Relaxed structures: In0.0625Ga0.9375As/Al0.4375Ga0.5625As on GaAs(001)

Each layer is strained to the substrate's lattice, and an alloy is one quasirandom cell.

A superlattice of the two layers (Al10As48Ga36In2), relaxed in r2SCAN:
96
Lattice="7.9917 0 0 0 7.9917 0 0 0 34.1016" pbc="T T T"
Ga 3.998 0 0.74
In 7.991 0.003 0.723
Ga 3.997 3.996 0.737
Ga 7.99 3.997 0.723
As 2.085 0.001 2.237
As 5.907 0 2.239
As 1.995 3.996 2.155
As 5.996 3.998 2.157
Ga 2.011 2.015 3.604
Ga 5.98 2.016 3.604
Ga 2.011 5.978 3.604
Ga 5.981 5.978 3.605
As 0 1.999 5.006
As 3.996 2.012 5.027
As 0.001 5.993 5.007
As 3.996 5.981 5.027
Ga 0 0 6.428
Ga 3.996 0 6.429
Ga 0 3.996 6.427
Ga 3.996 3.996 6.428
As 1.999 0 7.85
As 5.993 0 7.85
As 2.011 3.996 7.83
As 5.981 3.996 7.83
Ga 2.014 2.011 9.252
Ga 5.978 2.011 9.252
Ga 2.014 5.981 9.252
Ga 5.978 5.981 9.252
As 0 2.084 10.62
As 0 5.908 10.62
As 3.996 1.996 10.7
As 3.996 5.996 10.7
In 0.001 0 12.136
Ga 3.996 0 12.132
Ga 0 3.996 12.118
Ga 3.996 3.996 12.12
As 2 3.996 13.544
As 5.992 3.996 13.544
As 2.094 0 13.64
As 5.899 0.001 13.64
Ga 2.018 2.021 15
Ga 5.974 2.021 15
Ga 2.018 5.971 15
Ga 5.973 5.972 14.998
As 0 2.002 16.395
As 3.996 2.023 16.436
As 3.997 5.969 16.435
As 7.99 5.99 16.393
Al 0.001 3.998 17.811
Al 0.001 7.99 17.803
Ga 3.997 7.99 17.821
Ga 3.997 3.997 17.864
As 1.992 0.002 19.23
As 6 0 19.229
As 1.985 3.993 19.246
As 6.007 3.995 19.245
Ga 1.997 5.995 20.65
Al 1.996 1.996 20.652
Ga 5.994 1.996 20.654
Ga 5.995 5.995 20.651
As 0.002 1.993 22.066
As 3.995 1.997 22.062
As 0 5.998 22.065
As 3.996 5.994 22.062
Ga 3.998 3.997 23.476
Ga 7.99 3.997 23.473
Ga 3.999 7.991 23.477
Al 7.991 7.991 23.477
As 1.995 0 24.888
As 5.997 0.001 24.89
As 1.998 3.995 24.894
As 5.994 3.993 24.895
Al 1.995 1.993 26.303
Al 5.996 1.992 26.309
Al 1.993 5.997 26.299
Ga 5.993 5.996 26.303
As 0.001 1.994 27.726
As 3.995 1.988 27.708
As 0.001 5.996 27.725
As 3.992 6.003 27.708
Al 0 3.997 29.135
Ga 3.997 3.997 29.101
Al 0 7.989 29.146
Ga 3.998 7.99 29.144
As 2.019 3.992 30.524
As 5.972 3.995 30.525
As 1.999 0 30.565
As 5.993 0 30.565
Al 2.022 2.015 31.959
Ga 5.967 2.016 31.962
Ga 2.022 5.974 31.957
Ga 5.967 5.975 31.959
As 0.002 2.094 33.315
As 7.99 5.903 33.318
As 3.993 1.998 33.416
As 3.995 5.993 33.415
